Relaxed structures from a DFT study of Zn on Ge's site at the 30° Shockley partial in Ge (Fd-3m)

They can include metastable forms and reference structures, such as a clean host or a free molecule. Learned potentials proposed many of the starting structures, and made any amorphous part.

The defect in the perfect supercell (Ge575Zn), relaxed in r2SCAN:
576
Lattice="20.8635 -19.6703 0 20.8635 19.6703 0 0 0 16.0607" pbc="T T T"
Ge 20.866 -17.212 0
Ge 23.182 -16.393 0.001
Ge 16.23 -13.932 0.001
Ge 23.182 -13.934 0.001
Ge 18.547 -13.114 0.001
Ge 25.498 -13.115 0.001
Ge 11.593 -10.655 0
Ge 18.548 -10.653 0.001
Ge 25.501 -10.656 0.002
Ge 13.91 -9.837 0.001
Ge 20.865 -9.835 0.002
Ge 13.911 -7.375 -0.001
Ge 20.866 -7.376 0.001
Ge 27.815 -7.375 0.012
Ge 9.273 -6.558 0
Ge 16.228 -6.556 0.001
Ge 23.183 -6.559 0.002
Ge 9.274 -4.097 -0.001
Ge 16.23 -4.095 -0.001
Ge 23.188 -4.1 0.001
Ge 4.635 -3.279 -0.001
Ge 11.591 -3.278 -0.001
Ge 18.548 -3.277 0
Ge 25.508 -3.285 0
Ge 4.637 -0.82 -0.001
Ge 11.592 -0.815 -0.001
Ge 18.548 -0.817 -0.001
Ge 25.506 -0.825 0.001
Ge 32.458 -0.826 0.007
Ge 0.001 -0.001 0
Ge 6.954 0 0
Ge 13.909 0.004 -0.001
Ge 20.866 0.001 0
Ge 27.825 -0.009 0
Ge 6.955 2.459 -0.001
Ge 20.864 2.461 -0.001
Ge 27.821 2.452 0.001
Ge 34.777 2.456 0.002
Ge 9.272 3.281 0
Ge 23.183 3.278 0
Ge 30.139 3.272 0.001
Ge 37.094 3.277 0
Ge 23.18 5.738 -0.001
Ge 30.138 5.734 0
Ge 18.541 6.566 -0.002
Ge 25.499 6.555 0
Ge 32.456 6.552 0.001
Ge 25.498 9.015 -0.001
Ge 20.856 9.84 -0.001
Ge 27.817 9.833 0
Ge 13.909 9.879 0.01
Ge 27.819 12.294 -0.002
Ge 16.2 13.097 0.017
Ge 18.537 16.389 -0.001
Ge 19.705 -16.393 2.008
Ge 19.706 -13.934 2.009
Ge 26.661 -13.932 2.007
Ge 15.07 -13.115 2.009
Ge 22.022 -13.114 2.009
Ge 15.07 -10.654 2.008
Ge 22.023 -10.656 2.01
Ge 28.982 -10.649 2.004
Ge 10.432 -9.838 2.008
Ge 17.387 -9.835 2.009
Ge 24.34 -9.837 2.01
Ge 31.299 -9.826 1.999
Ge 10.434 -7.376 2.006
Ge 17.388 -7.374 2.008
Ge 24.334 -7.378 2.014
Ge 31.306 -7.363 1.991
Ge 12.75 -6.557 2.007
Ge 19.706 -6.557 2.009
Ge 26.649 -6.563 2.013
Ge 33.643 -6.581 1.999
Ge 5.796 -4.098 2.006
Ge 12.752 -4.095 2.006
Ge 19.708 -4.097 2.007
Ge 26.668 -4.104 2.008
Ge 33.61 -4.112 1.996
Ge 8.113 -3.279 2.007
Ge 15.069 -3.276 2.007
Ge 22.027 -3.28 2.009
Ge 28.99 -3.292 1.999
Ge 35.928 -3.29 1.997
Ge 1.161 -0.819 2.007
Ge 8.114 -0.819 2.007
Ge 15.069 -0.814 2.006
Ge 22.026 -0.82 2.007
Ge 28.984 -0.829 2.008
Ge 35.934 -0.827 2.005
Ge 3.478 0 2.008
Ge 10.431 0.001 2.007
Ge 17.387 0.003 2.006
Ge 24.345 -0.003 2.008
Ge 31.299 -0.003 2.01
Ge 38.249 -0.004 2.005
Ge 3.479 2.459 2.007
Ge 10.432 2.462 2.007
Ge 17.386 2.464 2.005
Ge 24.343 2.456 2.007
Ge 31.298 2.459 2.01
Ge 38.252 2.456 2.008
Ge 5.795 3.279 2.008
Ge 12.748 3.284 2.006
Ge 19.704 3.282 2.007
Ge 26.661 3.274 2.008
Ge 33.616 3.274 2.009
Ge 12.748 5.746 2.003
Ge 19.702 5.742 2.005
Ge 26.66 5.734 2.007
Ge 33.616 5.737 2.009
Ge 8.113 6.561 2.006
Ge 15.067 6.559 2.01
Ge 22.02 6.559 2.007
Ge 28.977 6.553 2.008
Ge 15.061 9.018 2
Ge 22.019 9.019 2.004
Ge 28.978 9.014 2.007
Ge 17.378 9.843 2.006
Ge 24.338 9.835 2.007
Ge 17.397 12.306 2.004
Ge 24.341 12.295 2.005
Ge 19.712 13.114 2.013
Ge 26.658 13.112 2.007
Ge 19.705 15.574 2.004
Ge 22.022 16.392 2.007
Ge 20.865 -17.212 4.015
Ge 23.182 -16.392 4.015
Ge 16.229 -13.934 4.016
Ge 23.183 -13.933 4.016
Ge 18.546 -13.114 4.016
Ge 25.501 -13.113 4.015
Ge 11.592 -10.655 4.015
Ge 18.546 -10.654 4.016
Ge 25.503 -10.654 4.016
Ge 13.909 -9.836 4.016
Ge 20.863 -9.835 4.017
Ge 27.821 -9.835 4.014
Ge 13.91 -7.374 4.014
Ge 20.861 -7.376 4.018
Ge 27.822 -7.375 4.015
Ge 9.274 -6.558 4.014
Ge 16.227 -6.556 4.015
Ge 23.177 -6.558 4.02
Ge 30.144 -6.565 4.006
Ge 9.274 -4.097 4.014
Ge 16.229 -4.095 4.014
Ge 23.186 -4.1 4.016
Ge 30.143 -4.103 4.014
Ge 37.088 -4.098 4.01
Ge 4.637 -3.279 4.015
Ge 11.591 -3.278 4.015
Ge 18.548 -3.278 4.015
Ge 25.506 -3.283 4.016
Ge 32.462 -3.287 4.008
Ge 4.638 -0.819 4.014
Ge 11.592 -0.817 4.014
Ge 18.548 -0.817 4.013
Ge 25.504 -0.824 4.016
Ge 32.457 -0.826 4.015
Ge 39.41 -0.821 4.013
Ge 0 -0.001 4.015
Ge 6.955 0 4.015
Ge 13.909 0.003 4.014
Ge 20.866 0.001 4.015
Ge 27.823 -0.008 4.016
Ge 34.775 -0.007 4.013
Ge 6.956 2.46 4.015
Ge 13.909 2.465 4.014
Ge 20.864 2.461 4.014
Ge 27.821 2.454 4.016
Ge 34.776 2.455 4.016
Ge 9.272 3.281 4.015
Ge 16.228 3.279 4.015
Ge 23.183 3.278 4.015
Ge 30.137 3.276 4.018
Ge 37.092 3.276 4.015
Ge 9.274 5.742 4.014
Ge 16.227 5.738 4.015
Ge 23.181 5.737 4.013
Ge 30.137 5.737 4.016
Ge 11.59 6.564 4.013
Ge 18.543 6.562 4.014
Ge 25.5 6.555 4.016
Ge 32.455 6.554 4.016
Ge 11.59 9.025 4.01
Ge 18.541 9.022 4.011
Ge 25.499 9.015 4.014
Ge 13.91 9.84 4.012
Ge 20.861 9.838 4.014
Ge 27.817 9.833 4.015
Ge 13.903 12.302 4.021
Ge 20.872 12.297 4.016
Ge 27.821 12.294 4.012
Ge 16.226 13.11 4.012
Ge 23.188 13.114 4.017
Ge 23.183 15.573 4.013
Ge 18.543 16.389 4.013
Ge 19.705 -16.393 6.023
Ge 19.706 -13.933 6.023
Ge 26.661 -13.931 6.023
Ge 15.069 -13.115 6.024
Ge 22.023 -13.114 6.024
Ge 15.069 -10.654 6.023
Ge 22.025 -10.655 6.024
Ge 28.98 -10.65 6.023
Ge 10.432 -9.837 6.024
Ge 17.386 -9.835 6.024
Ge 24.343 -9.836 6.024
Ge 10.433 -7.375 6.022
Ge 17.384 -7.374 6.023
Ge 24.343 -7.377 6.024
Ge 31.296 -7.371 6.023
Ge 12.75 -6.557 6.023
Ge 19.7 -6.556 6.024
Ge 26.663 -6.561 6.025
Ge 33.617 -6.56 6.022
Ge 5.798 -4.098 6.021
Ge 12.752 -4.096 6.022
Ge 19.707 -4.096 6.023
Ge 26.665 -4.101 6.024
Ge 33.612 -4.1 6.023
Ge 8.114 -3.279 6.022
Ge 15.069 -3.277 6.023
Ge 22.026 -3.279 6.024
Ge 28.985 -3.287 6.024
Ge 35.932 -3.285 6.022
Ge 1.16 -0.82 6.022
Ge 8.115 -0.818 6.022
Ge 15.07 -0.815 6.022
Ge 22.026 -0.819 6.023
Ge 28.982 -0.826 6.024
Ge 35.933 -0.824 6.023
Ge 3.477 0 6.022
Ge 10.432 0.002 6.022
Ge 17.389 0 6.023
Ge 24.345 -0.002 6.024
Ge 31.3 -0.007 6.024
Ge 38.25 -0.003 6.022
Ge 3.479 2.459 6.022
Ge 10.432 2.463 6.022
Ge 17.388 2.459 6.021
Ge 24.343 2.457 6.023
Ge 31.298 2.455 6.024
Ge 38.252 2.457 6.023
Ge 5.796 3.28 6.023
Ge 12.749 3.283 6.022
Ge 19.705 3.281 6.022
Ge 26.661 3.274 6.024
Ge 33.615 3.274 6.023
Ge 12.748 5.744 6.022
Ge 19.704 5.741 6.021
Ge 26.66 5.735 6.023
Ge 33.616 5.735 6.023
Ge 8.114 6.56 6.023
Ge 15.067 6.56 6.021
Ge 22.022 6.558 6.022
Ge 28.977 6.555 6.024
Ge 15.064 9.021 6.021
Ge 22.022 9.017 6.021
Ge 28.978 9.016 6.023
Ge 10.435 9.838 6.023
Ge 17.383 9.84 6.021
Ge 24.34 9.835 6.023
Ge 17.387 12.301 6.021
Ge 24.349 12.294 6.021
Ge 19.706 13.114 6.021
Ge 26.664 13.113 6.022
Ge 19.704 15.574 6.021
Ge 22.022 16.392 6.022
Ge 20.865 -17.212 8.03
Ge 23.182 -16.392 8.03
Ge 16.229 -13.934 8.03
Ge 23.184 -13.933 8.031
Ge 18.546 -13.114 8.031
Ge 25.501 -13.113 8.031
Ge 11.592 -10.654 8.031
Ge 18.547 -10.654 8.03
Ge 25.503 -10.654 8.031
Ge 13.909 -9.835 8.031
Ge 20.864 -9.835 8.031
Ge 27.821 -9.835 8.034
Ge 13.91 -7.374 8.031
Ge 20.861 -7.376 8.029
Ge 27.822 -7.375 8.034
Ge 9.274 -6.558 8.031
Ge 16.227 -6.555 8.032
Ge 23.178 -6.558 8.029
Ge 30.144 -6.564 8.041
Ge 9.274 -4.097 8.029
Ge 16.23 -4.094 8.03
Ge 23.186 -4.099 8.031
Ge 30.143 -4.103 8.034
Ge 37.088 -4.098 8.034
Ge 4.637 -3.278 8.029
Ge 11.591 -3.278 8.03
Ge 18.548 -3.277 8.032
Ge 25.506 -3.283 8.034
Ge 32.462 -3.287 8.038
Ge 4.638 -0.819 8.029
Ge 11.592 -0.816 8.029
Ge 18.548 -0.817 8.031
Ge 25.504 -0.823 8.031
Ge 32.457 -0.825 8.032
Ge 39.41 -0.821 8.031
Ge 0 0 8.03
Ge 6.955 0.001 8.029
Ge 13.909 0.003 8.03
Ge 20.866 0.001 8.032
Ge 27.824 -0.008 8.034
Ge 34.775 -0.006 8.032
Ge 6.956 2.461 8.03
Ge 13.909 2.465 8.03
Ge 20.865 2.461 8.03
Ge 27.822 2.454 8.032
Ge 34.776 2.455 8.03
Ge 9.272 3.282 8.03
Ge 16.228 3.279 8.028
Ge 23.183 3.278 8.032
Ge 30.138 3.276 8.03
Ge 37.092 3.276 8.031
Ge 9.274 5.742 8.031
Ge 16.227 5.739 8.027
Ge 23.181 5.738 8.03
Ge 30.138 5.737 8.031
Ge 11.59 6.564 8.031
Ge 18.543 6.562 8.029
Ge 25.5 6.555 8.032
Ge 32.455 6.554 8.031
Ge 11.59 9.025 8.035
Ge 18.542 9.022 8.03
Ge 25.499 9.015 8.03
Ge 13.91 9.84 8.031
Ge 20.861 9.838 8.029
Ge 27.818 9.834 8.032
Ge 13.903 12.302 8.023
Ge 20.872 12.297 8.025
Ge 27.82 12.294 8.03
Ge 16.226 13.111 8.03
Ge 23.188 13.114 8.026
Ge 23.183 15.573 8.028
Ge 18.543 16.39 8.031
Ge 19.705 -16.392 10.038
Ge 19.706 -13.933 10.037
Ge 26.661 -13.932 10.039
Ge 15.07 -13.114 10.038
Ge 22.023 -13.114 10.038
Ge 15.07 -10.653 10.038
Ge 22.023 -10.655 10.038
Ge 28.982 -10.649 10.042
Ge 10.432 -9.837 10.039
Ge 17.388 -9.834 10.039
Ge 24.34 -9.837 10.039
Ge 31.299 -9.826 10.047
Ge 10.434 -7.376 10.038
Ge 17.388 -7.374 10.038
Ge 24.335 -7.378 10.034
Ge 12.75 -6.557 10.039
Ge 19.706 -6.556 10.04
Ge 26.65 -6.563 10.037
Ge 33.643 -6.581 10.046
Ge 5.796 -4.098 10.037
Ge 12.752 -4.095 10.037
Ge 19.709 -4.097 10.038
Ge 26.668 -4.103 10.04
Ge 33.61 -4.112 10.05
Ge 8.113 -3.279 10.037
Ge 15.069 -3.276 10.039
Ge 22.027 -3.279 10.04
Ge 35.928 -3.289 10.047
Ge 1.162 -0.819 10.037
Ge 8.114 -0.818 10.037
Ge 15.07 -0.814 10.037
Ge 22.027 -0.82 10.038
Ge 28.984 -0.829 10.041
Ge 35.934 -0.827 10.04
Ge 3.478 0.001 10.037
Ge 10.431 0.001 10.037
Ge 17.388 0.003 10.039
Ge 24.346 -0.003 10.041
Ge 31.299 -0.002 10.039
Ge 38.249 -0.003 10.039
Ge 3.479 2.459 10.037
Ge 10.432 2.463 10.037
Ge 17.386 2.464 10.038
Ge 24.343 2.457 10.039
Ge 31.298 2.459 10.037
Ge 38.252 2.457 10.037
Ge 5.796 3.28 10.038
Ge 12.748 3.284 10.038
Ge 19.705 3.283 10.038
Ge 26.662 3.274 10.04
Ge 33.616 3.275 10.038
Ge 12.748 5.747 10.041
Ge 19.702 5.743 10.038
Ge 26.66 5.735 10.039
Ge 33.616 5.737 10.038
Ge 8.114 6.561 10.04
Ge 15.067 6.559 10.033
Ge 22.021 6.56 10.038
Ge 28.978 6.553 10.04
Ge 15.061 9.018 10.041
Ge 22.019 9.019 10.038
Ge 28.978 9.015 10.039
Ge 17.378 9.844 10.036
Ge 24.339 9.836 10.038
Ge 17.397 12.305 10.036
Ge 24.34 12.295 10.037
Ge 19.712 13.115 10.029
Ge 26.659 13.113 10.038
Ge 19.705 15.574 10.038
Ge 22.022 16.393 10.036
Ge 31.306 -7.362 10.056
Ge 28.99 -3.292 10.05
Ge 20.866 -17.212 12.045
Ge 23.182 -16.392 12.045
Ge 16.23 -13.932 12.045
Ge 23.182 -13.934 12.045
Ge 18.547 -13.113 12.046
Ge 25.498 -13.115 12.046
Ge 11.593 -10.655 12.046
Ge 18.548 -10.653 12.046
Ge 25.501 -10.656 12.045
Ge 13.91 -9.836 12.047
Ge 20.865 -9.835 12.047
Ge 27.815 -9.836 12.05
Ge 13.911 -7.374 12.046
Ge 20.866 -7.376 12.046
Ge 27.815 -7.375 12.036
Ge 9.273 -6.558 12.046
Ge 16.228 -6.556 12.047
Ge 23.183 -6.559 12.048
Ge 9.274 -4.096 12.045
Ge 16.23 -4.095 12.045
Ge 23.188 -4.099 12.046
Ge 4.635 -3.279 12.045
Ge 11.591 -3.277 12.045
Ge 18.548 -3.277 12.046
Ge 25.508 -3.285 12.049
Ge 4.637 -0.82 12.044
Ge 11.592 -0.815 12.045
Ge 18.548 -0.817 12.045
Ge 25.506 -0.825 12.047
Ge 32.458 -0.826 12.041
Ge 39.412 -0.821 12.046
Ge 0.001 0 12.044
Ge 6.954 0 12.045
Ge 13.909 0.004 12.045
Ge 20.867 0.001 12.046
Ge 27.825 -0.008 12.049
Ge 34.775 -0.006 12.048
Ge 6.955 2.46 12.045
Ge 13.909 2.467 12.045
Ge 20.864 2.461 12.045
Ge 27.822 2.453 12.047
Ge 34.777 2.457 12.045
Ge 9.272 3.282 12.045
Ge 16.226 3.286 12.046
Ge 23.183 3.279 12.046
Ge 30.139 3.272 12.048
Ge 37.093 3.277 12.046
Ge 9.274 5.743 12.047
Ge 16.222 5.749 12.046
Ge 23.18 5.738 12.045
Ge 30.138 5.735 12.047
Ge 11.588 6.574 12.047
Ge 18.541 6.566 12.045
Ge 25.499 6.556 12.046
Ge 32.456 6.553 12.047
Ge 18.536 9.027 12.047
Ge 25.498 9.016 12.045
Ge 20.857 9.84 12.044
Ge 27.817 9.834 12.046
Ge 13.909 9.879 12.032
Ge 20.859 12.3 12.046
Ge 27.819 12.294 12.045
Ge 16.199 13.097 12.024
Ge 23.178 13.114 12.045
Ge 23.181 15.573 12.044
Ge 18.537 16.389 12.044
Ge 30.133 -6.587 12.08
Ge 30.159 -4.119 12.052
Ge 37.087 -4.106 12.057
Ge 32.478 -3.289 12.077
Ge 11.595 9.04 12.062
Ge 13.874 12.341 12.095
Ge 19.71 -16.386 14.053
Ge 19.709 -13.928 14.053
Ge 26.652 -13.943 14.053
Ge 15.07 -13.116 14.054
Ge 22.026 -13.111 14.054
Ge 15.07 -10.654 14.054
Ge 22.026 -10.653 14.054
Ge 28.972 -10.67 14.054
Ge 10.432 -9.838 14.054
Ge 17.388 -9.835 14.054
Ge 24.343 -9.835 14.055
Ge 31.261 -9.807 14.053
Ge 10.433 -7.376 14.053
Ge 17.388 -7.374 14.053
Ge 24.346 -7.376 14.054
Ge 31.362 -7.355 14.054
Ge 12.75 -6.557 14.054
Ge 19.706 -6.557 14.055
Ge 26.665 -6.565 14.055
Zn 33.608 -6.57 14.054
Ge 33.637 -4.159 14.054
Ge 5.795 -4.097 14.052
Ge 12.752 -4.095 14.052
Ge 19.709 -4.097 14.053
Ge 26.671 -4.105 14.055
Ge 8.113 -3.279 14.053
Ge 15.069 -3.276 14.053
Ge 22.027 -3.28 14.055
Ge 28.993 -3.295 14.055
Ge 35.909 -3.267 14.052
Ge 1.158 -0.822 14.052
Ge 8.114 -0.818 14.052
Ge 15.069 -0.814 14.052
Ge 22.027 -0.82 14.053
Ge 28.986 -0.832 14.055
Ge 35.95 -0.81 14.053
Ge 3.474 -0.004 14.053
Ge 10.431 0.002 14.053
Ge 17.388 0.003 14.053
Ge 24.346 -0.003 14.055
Ge 31.303 -0.013 14.055
Ge 38.259 0.01 14.053
Ge 3.474 2.453 14.053
Ge 10.432 2.465 14.052
Ge 17.386 2.465 14.052
Ge 24.343 2.456 14.053
Ge 31.3 2.452 14.054
Ge 38.259 2.468 14.053
Ge 5.79 3.271 14.053
Ge 12.748 3.287 14.052
Ge 19.704 3.283 14.053
Ge 26.662 3.274 14.055
Ge 33.616 3.271 14.054
Ge 19.701 5.743 14.052
Ge 26.659 5.735 14.053
Ge 33.616 5.735 14.054
Ge 12.748 5.751 14.052
Ge 8.1 6.547 14.053
Ge 15.062 6.579 14.052
Ge 22.02 6.56 14.053
Ge 28.977 6.553 14.054
Ge 15.047 9.046 14.051
Ge 22.018 9.02 14.051
Ge 28.977 9.015 14.053
Ge 24.337 9.836 14.053
Ge 17.371 9.85 14.051
Ge 17.362 12.312 14.05
Ge 24.34 12.295 14.051
Ge 19.687 13.113 14.051
Ge 26.658 13.113 14.053
Ge 19.7 15.572 14.051
Ge 22.018 16.39 14.052
Ge 30.133 -6.587 16.029
Ge 37.087 -4.106 16.047
Ge 32.478 -3.289 16.031
Ge 11.594 9.039 16.044
Ge 13.875 12.34 16.011
Ge 27.815 -9.836 16.058
Ge 30.159 -4.119 16.058
Ge 39.412 -0.821 16.059
Ge 34.775 -0.007 16.058
Ge 13.908 2.467 16.059
Ge 16.226 3.286 16.059
Ge 9.274 5.742 16.059
Ge 16.222 5.749 16.056
Ge 11.588 6.574 16.059
Ge 18.536 9.026 16.055
Ge 20.859 12.299 16.056
Ge 23.178 13.113 16.059
Ge 23.18 15.573 16.058
